Relaxed structures: R-3m Sr3V2O8(0001) on Pmc21 AlInN2(010) [wurtzite (10-10)]

2 cells of Sr3V2O8(0001) on 3 of AlInN2(010), with [1-210] along [001]; the film is strained by +2.1% and −3.8% in the plane and +0.8% along its normal. The learned potential PET-MAD placed the film on the substrate, for up to three pairs of terminations. DFT then relaxed up to 6 Å on each side of the interface, with the rest of the substrate held and the rest of the film rigid, and the same atoms of each slab alone.

The interface (24 Al, 24 In, 48 N, 48 O, 18 Sr and 12 V atoms), relaxed in r2SCAN+rVV10:
174
Lattice="0 5.3682 0 -9.8641 0 0 0 0 56" pbc="T T F"
N -6.577 3.134 7.136
N -3.288 3.134 7.136
N 0 3.134 7.136
In -6.578 5.17 7.295
In -3.29 5.17 7.295
In -0.002 5.17 7.295
Al -8.22 2.661 7.919
Al -4.932 2.661 7.919
Al -1.644 2.661 7.919
N -8.222 0.783 8.158
N -4.934 0.783 8.158
N -1.646 0.783 8.158
N -8.221 3.475 9.684
N -4.933 3.475 9.684
N -1.645 3.475 9.684
Al -8.22 5.346 9.899
Al -4.932 5.346 9.899
Al -1.644 5.346 9.899
N -6.577 0.509 10.714
N -3.289 0.509 10.714
N -0.001 0.509 10.714
In -6.577 2.694 10.779
In -3.289 2.694 10.779
In -0.001 2.694 10.779
In -6.576 5.364 12.809
In -3.288 5.364 12.809
In 0 5.364 12.809
N -6.576 3.183 12.889
N -3.288 3.183 12.889
N 0 3.183 12.889
Al -8.22 2.673 13.752
Al -4.932 2.673 13.752
Al -1.644 2.673 13.752
N -8.22 0.796 13.905
N -4.932 0.796 13.905
N -1.644 0.796 13.905
N -8.22 3.481 15.449
N -4.932 3.481 15.449
N -1.644 3.481 15.449
Al -8.22 5.357 15.601
Al -4.932 5.357 15.601
Al -1.644 5.357 15.601
N -6.576 0.499 16.465
N -3.288 0.499 16.465
N 0 0.499 16.465
In -6.576 2.68 16.544
In -3.288 2.68 16.544
In 0 2.68 16.544
In -6.576 5.364 18.571
In -3.288 5.364 18.571
In 0 5.364 18.571
N -6.576 3.183 18.651
N -3.288 3.183 18.651
N 0 3.183 18.651
Al -8.22 2.673 19.515
Al -4.932 2.673 19.515
Al -1.644 2.673 19.515
N -8.22 0.796 19.667
N -4.932 0.796 19.667
N -1.644 0.796 19.667
N -8.22 3.481 21.211
N -4.932 3.481 21.211
N -1.644 3.481 21.211
Al -8.22 5.357 21.363
Al -4.932 5.357 21.363
Al -1.644 5.357 21.363
N -6.576 0.499 22.227
N -3.288 0.499 22.227
N 0 0.499 22.227
In -6.576 2.68 22.306
In -3.288 2.68 22.306
In 0 2.68 22.306
In -6.592 0.009 24.347
In 0 0 24.335
In -3.297 5.364 24.316
N -6.574 3.191 24.411
N -3.28 3.189 24.419
N -0.019 3.188 24.419
Al -8.228 2.672 25.245
Al -4.923 2.668 25.257
Al -1.653 2.663 25.294
N -8.238 0.801 25.431
N -4.927 0.796 25.398
N -1.659 0.784 25.399
N -8.245 3.489 26.945
N -4.901 3.481 26.976
Al -4.912 0.004 27.12
N -1.648 3.437 27.068
Al -1.675 5.354 27.101
Al -8.25 5.366 27.182
N -6.566 0.539 27.932
In -6.595 2.677 27.92
N -3.292 0.438 28.012
N -0.061 0.407 27.989
In -9.809 2.485 27.967
In -3.317 2.545 28.051
O -9.31 3.072 30.036
O -6.498 3.237 30.145
Sr -1.352 4.701 30.104
Sr -5.787 0.627 30.261
O -3.309 2.889 30.341
O -8.14 0.017 30.86
V -8 3.713 30.936
O -3.519 0.225 31.117
O -1.144 1.433 31.329
V -2.781 1.701 31.509
O -8.036 3.318 32.603
O -6.068 0.899 32.718
O -1.219 4.24 32.654
Sr -9.144 1.086 32.877
Sr -4.234 4.256 33.042
O -3.22 1.992 33.14
V -6.033 1.363 34.34
V -1.101 3.956 34.305
O -0.46 2.434 34.762
O -5.479 2.936 34.755
O -0.061 5.144 34.946
O -7.625 1.234 34.975
O -2.679 4.15 35.001
O -5.038 0.202 35.075
Sr -2.738 1.323 35.492
Sr -7.67 4.007 35.492
Sr -9.315 1.339 36.941
Sr -4.383 4.023 36.941
O -1.917 0.01 37.526
O -6.849 2.694 37.526
O -1.871 2.651 37.52
O -6.803 5.335 37.52
O -4.399 1.32 37.551
O -9.331 4.004 37.551
V -6.019 1.338 38.137
V -1.087 4.022 38.137
O -9.254 1.324 39.358
O -4.322 4.008 39.358
Sr -2.739 1.33 39.599
Sr -7.671 4.014 39.599
O -6.084 1.341 39.84
O -1.152 4.025 39.84
V -9.321 1.325 41.062
V -4.389 4.009 41.062
O -1.076 1.35 41.647
O -6.008 4.034 41.647
O -3.602 0.009 41.679
O -8.534 2.693 41.679
O -3.559 2.652 41.672
O -8.492 5.336 41.672
Sr -6.026 1.323 42.259
Sr -1.094 4.007 42.259
Sr -2.739 1.339 43.708
Sr -7.67 4.023 43.708
O -7.725 1.337 44.212
O -2.793 4.021 44.212
O -5.236 0.008 44.288
O -5.199 2.626 44.328
O -0.303 2.692 44.288
O -0.267 5.31 44.328
V -9.32 1.337 44.849
V -4.388 4.021 44.849
O -2.445 1.302 46.129
O -7.377 3.986 46.129
Sr -6.252 1.311 46.387
Sr -1.32 3.995 46.387
O -9.167 1.395 46.54
O -4.235 4.079 46.54
V -2.787 1.31 47.807
V -7.719 3.995 47.807
O -4.435 1.58 48.197
O -9.367 4.264 48.197
O -7.237 2.522 48.492
O -1.811 2.508 48.507
O -6.744 5.192 48.507
O -2.305 5.207 48.492
Sr -9.45 1.346 48.825
Sr -4.518 4.03 48.825

The strained slab of R-3m Sr3V2O8(0001) alone (48 O, 18 Sr and 12 V atoms), relaxed in r2SCAN+rVV10:
78
Lattice="0 5.3682 0 -9.8641 0 0 0 0 32" pbc="T T F"
Sr -5.788 1.421 6.794
Sr -1.301 3.991 6.768
O -8.859 3.279 6.953
O -3.604 0.048 7.065
O -6.115 3.877 7.158
O -1.12 1.193 7.252
O -7.976 0.503 7.444
O -3.444 2.738 7.351
V -7.693 4.221 7.747
V -2.721 1.275 7.845
O -5.729 1.234 9.094
O -1.089 3.8 9.07
Sr -9.308 1.679 9.202
Sr -4.43 4.16 9.265
O -7.759 3.839 9.425
O -2.804 1.012 9.52
V -6.002 1.368 10.764
V -1.12 4.079 10.753
O -0.421 0.186 11.227
O -7.655 1.284 11.24
O -5.311 2.811 11.329
O -2.732 3.949 11.337
O -5.156 0.069 11.438
O -0.179 2.839 11.424
Sr -2.746 1.357 11.908
Sr -7.678 4.041 11.908
Sr -9.322 1.373 13.356
Sr -4.39 4.057 13.356
O -6.811 0.002 13.936
O -1.925 0.044 13.942
O -6.857 2.728 13.942
O -1.879 2.686 13.936
O -4.406 1.355 13.967
O -9.338 4.039 13.967
V -6.027 1.373 14.552
V -1.095 4.057 14.552
O -9.262 1.358 15.774
O -4.33 4.042 15.774
Sr -2.747 1.364 16.015
Sr -7.679 4.049 16.015
O -6.092 1.375 16.256
O -1.16 4.059 16.256
V -9.329 1.359 17.478
V -4.396 4.043 17.478
O -8.499 0.003 18.088
O -3.61 0.043 18.095
O -1.084 1.384 18.062
O -8.542 2.728 18.095
O -3.567 2.687 18.088
O -6.016 4.068 18.062
Sr -6.034 1.357 18.675
Sr -1.102 4.041 18.675
Sr -2.746 1.373 20.124
Sr -7.678 4.057 20.124
O -7.732 1.372 20.628
O -2.801 4.056 20.628
O -5.243 0.042 20.703
O -5.207 2.66 20.743
O -0.311 2.726 20.703
O -0.275 5.344 20.743
V -9.328 1.371 21.265
V -4.396 4.056 21.265
O -2.453 1.336 22.544
O -7.385 4.021 22.544
Sr -6.26 1.345 22.803
Sr -1.328 4.029 22.803
O -9.175 1.429 22.955
O -4.243 4.114 22.955
V -2.795 1.345 24.223
V -7.727 4.029 24.223
O -4.443 1.614 24.613
O -9.375 4.298 24.613
O -1.819 2.542 24.923
O -7.245 2.557 24.908
O -6.751 5.226 24.923
O -2.313 5.241 24.908
Sr -9.458 1.38 25.241
Sr -4.526 4.064 25.241
